Relaxed crystal structures

Mn2MoO6 (P42/mnm), relaxed in r2SCAN+rVV10:
{"group": "P4_2/mnm", "cell": {"a": 4.622, "c": 8.718}, "sites": [["Mn", "4e", 0, 0, 0.3353], ["Mo", "2a", 0, 0, 0], ["O", "4f", 0.3016, 0.3016, 0], ["O", "8j", 0.3098, 0.3098, 0.3334]]}

Mn2CrO6 (P42/mnm), relaxed in r2SCAN+rVV10:
{"group": "P4_2/mnm", "cell": {"a": 4.38, "c": 8.6}, "sites": [["Cr", "2a", 0, 0, 0], ["Mn", "4e", 0, 0, 0.3316], ["O", "4f", 0.3027, 0.3027, 0], ["O", "8j", 0.3027, 0.3027, 0.3316]]}

MnCr2O6 (P42/mnm), relaxed in r2SCAN+rVV10:
{"group": "P4_2/mnm", "cell": {"a": 4.387, "c": 8.678}, "sites": [["Mn", "2a", 0, 0, 0], ["Cr", "4e", 0, 0, 0.3335], ["O", "4f", 0.3028, 0.3028, 0], ["O", "8j", 0.303, 0.303, 0.3341]]}

Mn2CrO6 (C2/m), relaxed in r2SCAN+rVV10:
{"group": "C2/m", "cell": {"a": 8.455, "b": 6.195, "c": 6.843, "beta": 112.56}, "sites": [["Mn", "2a", 0, 0, 0], ["Mn", "2c", 0, 0, 0.5], ["Mn", "4i", 0.3337, 0, 0.8344], ["Cr", "4i", 0.333, 0, 0.3325], ["O", "4i", 0.1022, 0, 0.797], ["O", "4i", 0.4346, 0, 0.1299], ["O", "4i", 0.7687, 0, 0.4619], ["O", "8j", 0.1642, 0.1966, 0.1655], ["O", "4h", 0, 0.3049, 0.5]]}

Cr2MoO6 (P42/mnm), relaxed in r2SCAN+rVV10:
{"group": "P4_2/mnm", "cell": {"a": 4.569, "c": 8.776}, "sites": [["Mo", "2a", 0, 0, 0], ["Cr", "4e", 0, 0, 0.3348], ["O", "4f", 0.301, 0.301, 0], ["O", "8j", 0.3026, 0.3026, 0.3391]]}

Cr2TcO6 (P42/mnm), relaxed in r2SCAN+rVV10:
{"group": "P4_2/mnm", "cell": {"a": 4.481, "c": 8.935}, "sites": [["Tc", "2a", 0, 0, 0], ["Cr", "4e", 0, 0, 0.3337], ["O", "4f", 0.3034, 0.3034, 0], ["O", "8j", 0.3038, 0.3038, 0.3333]]}

Mn2TiO6 (P1), relaxed in r2SCAN+rVV10:
{"group": "P1", "cell": {"a": 7.027, "b": 5.766, "c": 4.54, "alpha": 89.95, "beta": 92.31, "gamma": 78.23}, "sites": [["Mn", "1a", 0, 0, 0], ["Mn", "1a", 0.3149, 0.1721, 0.5204], ["Mn", "1a", 0.3164, 0.6749, 0.5182], ["Mn", "1a", 0.6734, 0.8357, 0.4738], ["Ti", "1a", 0.0023, 0.5056, -0.0019], ["Ti", "1a", 0.6857, 0.3294, 0.4812], ["O", "1a", 0.1928, 0.9546, 0.3096], ["O", "1a", 0.1959, 0.4529, 0.319], ["O", "1a", 0.7991, 0.0477, 0.6942], ["O", "1a", 0.7965, 0.5603, 0.6831], ["O", "1a", 0.1235, 0.2146, 0.8081], ["O", "1a", 0.1266, 0.7271, 0.8108], ["O", "1a", 0.87, 0.7894, 0.1908], ["O", "1a", 0.869, 0.2778, 0.1775], ["O", "1a", 0.4517, 0.8891, 0.7088], ["O", "1a", 0.4451, 0.3914, 0.7107], ["O", "1a", 0.5345, 0.1127, 0.2864], ["O", "1a", 0.535, 0.6267, 0.2837]]}
